Relaxed structures from a DFT study of C at the Σ3 (112)[1-10] symmetric tilt grain boundary in fcc Cu

They can include metastable forms and reference structures, such as a clean host or a free molecule. Learned potentials proposed many of the starting structures, and made any amorphous part.

A slab (CCu231), relaxed in r2SCAN with the first 20 atoms held:
232
Lattice="5.0567 6.1932 0 -5.0567 6.1932 0 0 0 54.39" pbc="T T F"
Cu -2.526 3.67 26.237
Cu 0.003 3.67 26.237
Cu 2.531 3.67 26.237
Cu 0.003 9.863 26.237
Cu -3.79 5.796 26.675
Cu -1.262 5.796 26.675
Cu 1.267 5.796 26.675
Cu 3.795 5.796 26.675
Cu -1.262 1.969 27.656
Cu 1.267 1.969 27.656
Cu -1.262 8.162 27.656
Cu 1.267 8.162 27.656
Cu 0.003 0.103 28.703
Cu -1.262 4.193 28.675
Cu 1.267 4.193 28.675
Cu -2.526 6.297 28.703
Cu 0.003 6.297 28.703
Cu 2.531 6.297 28.703
Cu -1.262 10.386 28.675
Cu 1.267 10.386 28.675
Cu -1.279 3.776 6.472
Cu 1.249 3.776 6.472
Cu -1.279 9.97 6.472
Cu 1.249 9.97 6.472
Cu -2.543 5.803 7.101
Cu -0.015 5.803 7.101
Cu 2.513 5.803 7.101
Cu -0.015 11.996 7.101
Cu -1.28 1.653 7.756
Cu 1.249 1.653 7.756
Cu -1.28 7.846 7.756
Cu 1.249 7.846 7.756
Cu -2.544 3.705 8.555
Cu -0.016 3.705 8.555
Cu 2.513 3.705 8.555
Cu -0.016 9.898 8.555
Cu -3.808 5.805 9.268
Cu -1.279 5.805 9.268
Cu 1.249 5.805 9.268
Cu 3.777 5.805 9.268
Cu -0.014 1.669 9.986
Cu -2.543 7.862 9.986
Cu -0.014 7.862 9.986
Cu 2.514 7.862 9.986
Cu -1.277 3.738 10.725
Cu 1.251 3.738 10.725
Cu -1.277 9.931 10.725
Cu 1.251 9.931 10.725
Cu -2.54 5.802 11.455
Cu -0.012 5.802 11.455
Cu 2.516 5.802 11.455
Cu -0.012 11.995 11.455
Cu -1.276 1.671 12.18
Cu 1.253 1.671 12.18
Cu -1.276 7.865 12.18
Cu 1.253 7.865 12.18
Cu -2.54 3.735 12.914
Cu -0.011 3.735 12.914
Cu 2.517 3.735 12.914
Cu -0.011 9.928 12.914
Cu -3.803 5.799 13.646
Cu -1.275 5.799 13.646
Cu 1.254 5.799 13.646
Cu 3.782 5.799 13.646
Cu -0.009 1.669 14.372
Cu -2.538 7.862 14.372
Cu -0.009 7.862 14.372
Cu 2.519 7.862 14.372
Cu -1.272 3.732 15.103
Cu 1.256 3.732 15.103
Cu -1.272 9.925 15.103
Cu 1.256 9.925 15.103
Cu -2.536 5.794 15.834
Cu -0.007 5.794 15.834
Cu 2.521 5.794 15.834
Cu -0.007 11.988 15.834
Cu -1.271 1.665 16.561
Cu 1.257 1.665 16.561
Cu -1.271 7.858 16.561
Cu 1.257 7.858 16.561
Cu -2.535 3.728 17.297
Cu -0.007 3.728 17.297
Cu 2.522 3.728 17.297
Cu -0.006 9.921 17.297
Cu -3.798 5.789 18.024
Cu -1.269 5.789 18.023
Cu 1.259 5.789 18.024
Cu 3.787 5.789 18.024
Cu -0.004 1.661 18.746
Cu -2.532 7.854 18.746
Cu -0.004 7.854 18.746
Cu 2.524 7.854 18.746
Cu -1.267 3.724 19.495
Cu 1.261 3.724 19.495
Cu -1.267 9.917 19.495
Cu 1.261 9.917 19.495
Cu -2.531 5.784 20.211
Cu -0.003 5.785 20.211
Cu 2.526 5.784 20.211
Cu -0.003 11.978 20.211
Cu -1.266 1.657 20.929
Cu 1.262 1.657 20.929
Cu -1.266 7.85 20.929
Cu 1.262 7.85 20.929
Cu -2.53 3.718 21.702
Cu -0.001 3.718 21.702
Cu 2.527 3.718 21.702
Cu -0.001 9.911 21.702
Cu -3.793 5.775 22.392
Cu -1.264 5.775 22.392
Cu 1.264 5.775 22.392
Cu 3.792 5.775 22.392
Cu 0.001 1.653 23.105
Cu -2.528 7.846 23.104
Cu 0.001 7.846 23.104
Cu 2.529 7.846 23.105
Cu -1.263 3.712 23.932
Cu 1.266 3.712 23.931
Cu -1.263 9.905 23.931
Cu 1.265 9.905 23.931
Cu -2.526 5.764 24.556
Cu 0.002 5.764 24.556
Cu 2.531 5.763 24.555
Cu 0.002 11.957 24.555
Cu -1.261 1.648 25.266
Cu 1.267 1.649 25.266
Cu -1.261 7.842 25.266
Cu 1.267 7.842 25.266
Cu 0.004 2.362 29.819
Cu -2.524 8.555 29.82
Cu 0.004 8.555 29.82
Cu 2.532 8.556 29.82
Cu -3.789 6.602 30.741
Cu -1.26 6.601 30.741
Cu 1.268 6.602 30.742
Cu 3.796 6.601 30.741
Cu -2.523 4.518 31.048
Cu 0.004 4.518 31.047
Cu 2.533 4.517 31.045
Cu 0.004 10.71 31.045
Cu -1.26 2.545 32.007
Cu 1.268 2.546 32.007
Cu -1.26 8.739 32.008
Cu 1.268 8.739 32.007
Cu 0.003 0.488 32.82
Cu -2.525 6.682 32.819
Cu 0.003 6.681 32.819
Cu 2.532 6.681 32.82
Cu -1.262 4.618 33.365
Cu 1.267 4.618 33.361
Cu -1.262 10.811 33.362
Cu 1.266 10.811 33.361
Cu 0.002 2.579 34.196
Cu -2.527 8.772 34.196
Cu 0.002 8.773 34.196
Cu 2.53 8.772 34.195
Cu -3.79 6.7 34.95
Cu -1.263 6.7 34.952
Cu 1.264 6.7 34.95
Cu 3.793 6.7 34.951
Cu -2.53 4.639 35.607
Cu 0 4.638 35.607
Cu 2.527 4.639 35.605
Cu -0.001 10.832 35.605
Cu -1.266 2.583 36.381
Cu 1.262 2.583 36.382
Cu -1.265 8.776 36.381
Cu 1.263 8.776 36.382
Cu -0.002 0.516 37.116
Cu -2.532 6.708 37.12
Cu -0.002 6.708 37.12
Cu 2.525 6.709 37.116
Cu -1.268 4.648 37.819
Cu 1.262 4.647 37.82
Cu 3.788 4.647 37.817
Cu 1.259 10.84 37.819
Cu -0.005 2.586 38.569
Cu -2.532 8.779 38.567
Cu -0.005 8.78 38.566
Cu 2.525 8.779 38.568
Cu -3.798 6.713 39.301
Cu -1.269 6.715 39.302
Cu 1.26 6.713 39.301
Cu 3.788 6.713 39.296
Cu 2.523 4.65 40.019
Cu -2.534 4.651 40.018
Cu -0.006 4.651 40.018
Cu -0.006 10.843 40.02
Cu -1.271 2.589 40.759
Cu 1.258 2.59 40.751
Cu -1.27 8.785 40.755
Cu 1.257 8.782 40.752
Cu -0.01 0.525 41.484
Cu -2.538 6.722 41.487
Cu -0.006 6.722 41.487
Cu 2.523 6.718 41.485
Cu -3.802 4.656 42.209
Cu -1.273 4.655 42.212
Cu 1.256 4.656 42.209
Cu 3.784 4.661 42.214
Cu -0.003 2.594 42.944
Cu -2.534 8.791 42.947
Cu -0.012 8.79 42.947
Cu 2.513 8.786 42.944
Cu -3.801 6.718 43.674
Cu -1.275 6.717 43.662
Cu 1.252 6.718 43.675
Cu 3.783 6.731 43.673
Cu -2.546 4.652 44.404
Cu -0.003 4.654 44.404
Cu 2.525 4.653 44.406
Cu -0.018 10.846 44.406
Cu -1.275 2.608 45.125
Cu 1.251 2.593 45.132
Cu -1.276 8.796 45.149
Cu 1.255 8.787 45.133
Cu -0.011 0.502 45.83
Cu 2.517 6.696 45.83
Cu -2.53 6.674 45.867
Cu -0.022 6.675 45.868
Cu 1.264 4.641 46.619
Cu -1.276 4.651 46.633
Cu 1.241 10.835 46.62
Cu 3.782 4.679 46.662
C -1.276 7.479 47.122
Cu -0.02 2.63 47.298
Cu 2.525 8.824 47.298
Cu -2.578 8.842 47.364
Cu 0.026 8.843 47.361
Cu -3.849 6.775 47.908
Cu 1.299 6.777 47.908
Cu 3.781 6.797 47.928
